Relaxed structures: BaMg2As2O8

In BaMg2As2O8, one As atom in 8 was replaced by Mo, Sn or W. All runs used one cell of 52 atoms, in which the atoms and the lattice relaxed.

BaMg2As2O8 (R-3), relaxed in PBEsol:
{"group": "R-3", "cell": {"a": 5.012, "c": 23.133}, "sites": [["As", "6c", 0, 0, 0.4252], ["Ba", "3a", 0, 0, 0], ["Mg", "6c", 0, 0, 0.1707], ["O", "6c", 0, 0, 0.3531], ["O", "18f", 0.0019, 0.3489, 0.2179]]}

BaMg2As2O8 (R-3), relaxed in HISS:
{"group": "R-3", "cell": {"a": 4.971, "c": 23.773}, "sites": [["As", "6c", 0, 0, 0.4275], ["Ba", "3a", 0, 0, 0], ["Mg", "6c", 0, 0, 0.1697], ["O", "6c", 0, 0, 0.3583], ["O", "18f", 0.0078, 0.3518, 0.2161]]}

Mo substituting for As in BaMg2As2O8 (R-3), 1 in 8, spin-polarized, relaxed in r2SCAN:
{"group": "R3", "cell": {"a": 10.065, "c": 23.268}, "sites": [["As", "3a", 0, 0, 0.4281], ["As", "9b", 0.0001, 0.5013, 0.4248], ["As", "9b", 0.1656, 0.8314, 0.9067], ["Ba", "3a", 0, 0, 0.9982], ["Ba", "9b", 0.0058, 0.4992, 0.0006], ["Mg", "3a", 0, 0, 0.1684], ["Mg", "3a", 0, 0, 0.828], ["Mg", "9b", 0.0029, 0.4999, 0.8299], ["Mg", "9b", 0.1665, 0.3363, 0.5042], ["Mo", "3a", 0, 0, 0.5757], ["O", "3a", 0, 0, 0.3567], ["O", "3a", 0, 0, 0.6519], ["O", "9b", 0.0016, 0.8257, 0.7819], ["O", "9b", 0.0039, 0.3269, 0.7816], ["O", "9b", 0.006, 0.8433, 0.4522], ["O", "9b", 0.0071, 0.6677, 0.8839], ["O", "9b", 0.0125, 0.1691, 0.8833], ["O", "9b", 0.1605, 0.4869, 0.2194], ["O", "9b", 0.1656, 0.8319, 0.6868], ["O", "9b", 0.1657, 0.4928, 0.8827], ["O", "9b", 0.1673, 0.3358, 0.9781], ["O", "9b", 0.1695, 0.1618, 0.1149]]}

Mo substituting for As in BaMg2As2O8 (R-3), 1 in 8, spin-polarized, relaxed in PBEsol:
{"group": "R3", "cell": {"a": 10.08, "c": 22.991}, "sites": [["As", "3a", 0, 0, 0.9273], ["As", "9b", 0.0003, 0.5012, 0.9239], ["As", "9b", 0.1656, 0.8313, 0.4076], ["Ba", "3a", 0, 0, 0.4984], ["Ba", "9b", 0.0066, 0.4989, 0.5005], ["Mg", "3a", 0, 0, 0.3275], ["Mg", "3a", 0, 0, 0.6688], ["Mg", "9b", 0.0029, 0.4999, 0.3294], ["Mg", "9b", 0.1667, 0.3363, 0.0047], ["Mo", "3a", 0, 0, 0.0762], ["O", "3a", 0, 0, 0.1531], ["O", "3a", 0, 0, 0.8546], ["O", "9b", 0.0002, 0.5007, 0.8513], ["O", "9b", 0.0002, 0.825, 0.2812], ["O", "9b", 0.0005, 0.6737, 0.718], ["O", "9b", 0.0021, 0.326, 0.2809], ["O", "9b", 0.0068, 0.8428, 0.9516], ["O", "9b", 0.0119, 0.1678, 0.3842], ["O", "9b", 0.1615, 0.4869, 0.7203], ["O", "9b", 0.1647, 0.4934, 0.3836], ["O", "9b", 0.1675, 0.3361, 0.4803], ["O", "9b", 0.1681, 0.1608, 0.614]]}

Sn substituting for As in BaMg2As2O8 (R-3), 1 in 8, spin-polarized, relaxed in r2SCAN:
{"group": "R3", "cell": {"a": 10.109, "c": 22.934}, "sites": [["As", "3a", 0, 0, 0.4282], ["As", "9b", 0.0028, 0.5041, 0.4239], ["As", "9b", 0.1654, 0.8313, 0.9069], ["Ba", "3a", 0, 0, 0.997], ["Ba", "9b", 0.0101, 0.5, 0.9993], ["Mg", "3a", 0, 0, 0.1668], ["Mg", "3a", 0, 0, 0.8272], ["Mg", "9b", 0.0023, 0.4985, 0.8303], ["Mg", "9b", 0.165, 0.3355, 0.5057], ["O", "3a", 0, 0, 0.3557], ["O", "3a", 0, 0, 0.6626], ["O", "9b", 0.0054, 0.3264, 0.7803], ["O", "9b", 0.0064, 0.8443, 0.4525], ["O", "9b", 0.0073, 0.5077, 0.3511], ["O", "9b", 0.0079, 0.6676, 0.8844], ["O", "9b", 0.0143, 0.1686, 0.8835], ["O", "9b", 0.1519, 0.4768, 0.2213], ["O", "9b", 0.1574, 0.6667, 0.4488], ["O", "9b", 0.1656, 0.3348, 0.9794], ["O", "9b", 0.1688, 0.4933, 0.8823], ["O", "9b", 0.1705, 0.1627, 0.1126], ["Sn", "3a", 0, 0, 0.5758]]}

Sn substituting for As in BaMg2As2O8 (R-3), 1 in 8, spin-polarized, relaxed in PBEsol:
{"group": "R3", "cell": {"a": 10.121, "c": 22.693}, "sites": [["As", "3a", 0, 0, 0.4273], ["As", "9b", 0.003, 0.5044, 0.4231], ["As", "9b", 0.1654, 0.8314, 0.9077], ["Ba", "3a", 0, 0, 0.9969], ["Ba", "9b", 0.0091, 0.4989, 0.9988], ["Mg", "3a", 0, 0, 0.167], ["Mg", "3a", 0, 0, 0.8266], ["Mg", "9b", 0.0021, 0.4984, 0.8297], ["Mg", "9b", 0.1649, 0.3351, 0.5063], ["O", "3a", 0, 0, 0.3536], ["O", "3a", 0, 0, 0.6643], ["O", "9b", 0.0006, 0.6747, 0.2186], ["O", "9b", 0.0041, 0.3254, 0.7797], ["O", "9b", 0.0073, 0.8438, 0.4518], ["O", "9b", 0.0083, 0.5086, 0.3491], ["O", "9b", 0.0136, 0.167, 0.8843], ["O", "9b", 0.1517, 0.4755, 0.2221], ["O", "9b", 0.1577, 0.6683, 0.4484], ["O", "9b", 0.1649, 0.3341, 0.9814], ["O", "9b", 0.1681, 0.4938, 0.8829], ["O", "9b", 0.1691, 0.1619, 0.1117], ["Sn", "3a", 0, 0, 0.5767]]}

Sn substituting for As in BaMg2As2O8 (R-3), 1 in 8, spin-polarized, relaxed in HISS:
{"group": "R3", "cell": {"a": 10.053, "c": 23.165}, "sites": [["As", "3a", 0, 0, 0.4296], ["As", "9b", 0.003, 0.5037, 0.4246], ["As", "9b", 0.1653, 0.8307, 0.9058], ["Ba", "3a", 0, 0, 0.9973], ["Ba", "9b", 0.0137, 0.5006, 0.9992], ["Mg", "3a", 0, 0, 0.166], ["Mg", "3a", 0, 0, 0.8279], ["Mg", "9b", 0.003, 0.499, 0.8306], ["Mg", "9b", 0.1652, 0.3362, 0.5053], ["O", "3a", 0, 0, 0.3584], ["O", "3a", 0, 0, 0.6598], ["O", "9b", 0.0018, 0.8249, 0.7829], ["O", "9b", 0.0061, 0.8457, 0.4538], ["O", "9b", 0.0065, 0.3267, 0.7812], ["O", "9b", 0.0081, 0.5064, 0.3534], ["O", "9b", 0.0086, 0.6687, 0.8836], ["O", "9b", 0.0158, 0.1703, 0.8831], ["O", "9b", 0.1528, 0.478, 0.221], ["O", "9b", 0.1674, 0.3373, 0.9769], ["O", "9b", 0.1693, 0.4922, 0.8813], ["O", "9b", 0.1702, 0.6759, 0.7798], ["Sn", "3a", 0, 0, 0.5735]]}

W substituting for As in BaMg2As2O8 (R-3), 1 in 8, spin-polarized, relaxed in r2SCAN:
{"group": "R3", "cell": {"a": 10.067, "c": 23.314}, "sites": [["As", "3a", 0, 0, 0.4283], ["As", "9b", 0.1654, 0.831, 0.9066], ["As", "9b", 0.1654, 0.832, 0.7582], ["Ba", "3a", 0, 0, 0.9981], ["Ba", "9b", 0.0058, 0.4987, 0.0009], ["Mg", "3a", 0, 0, 0.1683], ["Mg", "3a", 0, 0, 0.8279], ["Mg", "9b", 0.0032, 0.4999, 0.83], ["Mg", "9b", 0.1668, 0.3369, 0.5041], ["O", "3a", 0, 0, 0.3571], ["O", "3a", 0, 0, 0.6517], ["O", "9b", 0.0017, 0.8258, 0.7819], ["O", "9b", 0.0038, 0.3269, 0.7816], ["O", "9b", 0.0059, 0.8435, 0.4526], ["O", "9b", 0.0067, 0.6674, 0.8838], ["O", "9b", 0.013, 0.1693, 0.8832], ["O", "9b", 0.1594, 0.486, 0.2194], ["O", "9b", 0.1661, 0.8318, 0.687], ["O", "9b", 0.1661, 0.4929, 0.8825], ["O", "9b", 0.1677, 0.3362, 0.9779], ["O", "9b", 0.1694, 0.162, 0.115], ["W", "3a", 0, 0, 0.575]]}
